Relaxed crystal structures

PBr5 (Pbcm), relaxed in HSE06+D3:
{"group": "Pbcm", "cell": {"a": 5.589, "b": 16.924, "c": 8.165}, "sites": [["P", "4d", 0.0443, 0.1363, 0.25], ["Br", "4d", 0.1557, 0.7463, 0.25], ["Br", "4d", 0.2007, 0.5385, 0.25], ["Br", "4d", 0.3961, 0.9055, 0.25], ["Br", "8e", 0.2695, 0.1291, 0.0348]]}

PtP2 (Pa-3), relaxed in HSE06+D3:
{"group": "Pa-3", "cell": {"a": 5.633}, "sites": [["Pt", "4a", 0, 0, 0], ["P", "8c", 0.3894, 0.3894, 0.3894]]}

PdP2 (C2/c), relaxed in HSE06+D3:
{"group": "C2/c", "cell": {"a": 6.669, "b": 5.799, "c": 5.817, "beta": 121.86}, "sites": [["Pd", "4d", 0.25, 0.75, 0], ["P", "8f", 0.1904, 0.1232, 0.8365]]}

IrPTe (Pbca), relaxed in HSE06+D3:
{"group": "Pbca", "cell": {"a": 5.963, "b": 6.058, "c": 11.993}, "sites": [["Ir", "8c", 0.0209, 0.1822, 0.3839], ["Te", "8c", 0.1158, 0.0773, 0.1752], ["P", "8c", 0.8726, 0.326, 0.0636]]}

PtSbP (Pbca), relaxed in HSE06+D3:
{"group": "Pbca", "cell": {"a": 6.013, "b": 6.111, "c": 12.053}, "sites": [["Pt", "8c", 0.0165, 0.1823, 0.383], ["Sb", "8c", 0.1136, 0.0751, 0.1764], ["P", "8c", 0.8729, 0.3223, 0.0666]]}

Re2PI3 (P21), relaxed in r2SCAN+rVV10:
{"group": "P2_1", "cell": {"a": 10.037, "b": 12.213, "c": 12.106, "beta": 127.49}, "sites": [["Re", "2a", 0.2245, 0, 0.8624], ["Re", "2a", 0.7598, 0.0032, 0.6365], ["Re", "2a", -0.0033, 0.1376, 0.8147], ["Re", "2a", -0.0031, 0.8615, 0.6869], ["Re", "2a", -0.0069, 0.0683, 0.6093], ["Re", "2a", -0.0062, 0.9356, 0.8865], ["P", "2a", 0.2047, 0.1869, 0.7809], ["P", "2a", 0.2069, 0.8125, 0.9237], ["P", "2a", 0.782, 0.0712, 0.8317], ["I", "2a", 0.5656, 0.0032, 0.0281], ["I", "2a", 0.4119, 0.0071, 0.4662], ["I", "2a", 0.04, 0.3536, 0.914], ["I", "2a", 0.0341, 0.6464, 0.625], ["I", "2a", 0.2439, 0.07, 0.0879], ["I", "2a", 0.2351, 0.9279, 0.6535], ["I", "2a", 0.7499, 0.2154, 0.5543], ["I", "2a", 0.7414, 0.9147, 0.4066], ["I", "2a", 0.7488, 0.7885, 0.701]]}

OsPBr (P21/c), relaxed in r2SCAN+rVV10:
{"group": "P2_1/c", "cell": {"a": 11.231, "b": 7.157, "c": 5.791, "beta": 90}, "sites": [["Os", "4e", 0.1948, 0.9064, 0.9408], ["Os", "4e", 0.1962, 0.3891, 0.8602], ["P", "4e", 0.092, 0.8474, 0.2782], ["P", "4e", 0.1027, 0.3688, 0.2231], ["Br", "4e", 0.3447, 0.8648, 0.5939], ["Br", "4e", 0.3651, 0.366, 0.5599]]}

IrPTe (Pca21), relaxed in HSE06+D3:
{"group": "Pca2_1", "cell": {"a": 5.962, "b": 5.981, "c": 5.956}, "sites": [["Ir", "4a", 0.9809, 0.2748, 0.012], ["Te", "4a", 0.6159, 0.8589, 0.6205], ["P", "4a", 0.3779, 0.6191, 0.3822]]}

PICl4 (Pbcm), relaxed in HSE06+D3:
{"group": "Pbcm", "cell": {"a": 5.563, "b": 17.09, "c": 7.812}, "sites": [["P", "4d", 0.0227, 0.1291, 0.25], ["Cl", "4d", 0.149, 0.7304, 0.25], ["Cl", "4d", 0.2114, 0.5434, 0.25], ["I", "4d", 0.3661, 0.9052, 0.25], ["Cl", "8e", 0.2312, 0.1232, 0.0466]]}

PIBr4 (R-3m), relaxed in r2SCAN+rVV10:
{"group": "R-3m", "cell": {"a": 8.773, "c": 20.954}, "sites": [["P", "6c", 0, 0, 0.193], ["I", "6c", 0, 0, 0.3915], ["Br", "6c", 0, 0, 0.0881], ["Br", "18h", 0.1387, 0.8613, 0.225]]}

PCl5 (P4/n), relaxed in HSE06+D3:
{"group": "P4/n", "origin": 2, "cell": {"a": 9.108, "c": 7.472}, "sites": [["P", "2a", 0.25, 0.75, 0], ["P", "2c", 0.25, 0.25, 0.6205], ["Cl", "2c", 0.25, 0.25, 0.905], ["Cl", "2c", 0.25, 0.25, 0.3302], ["Cl", "8g", 0.4686, 0.3348, 0.6169], ["Cl", "8g", 0.8002, 0.4168, 0.8504]]}
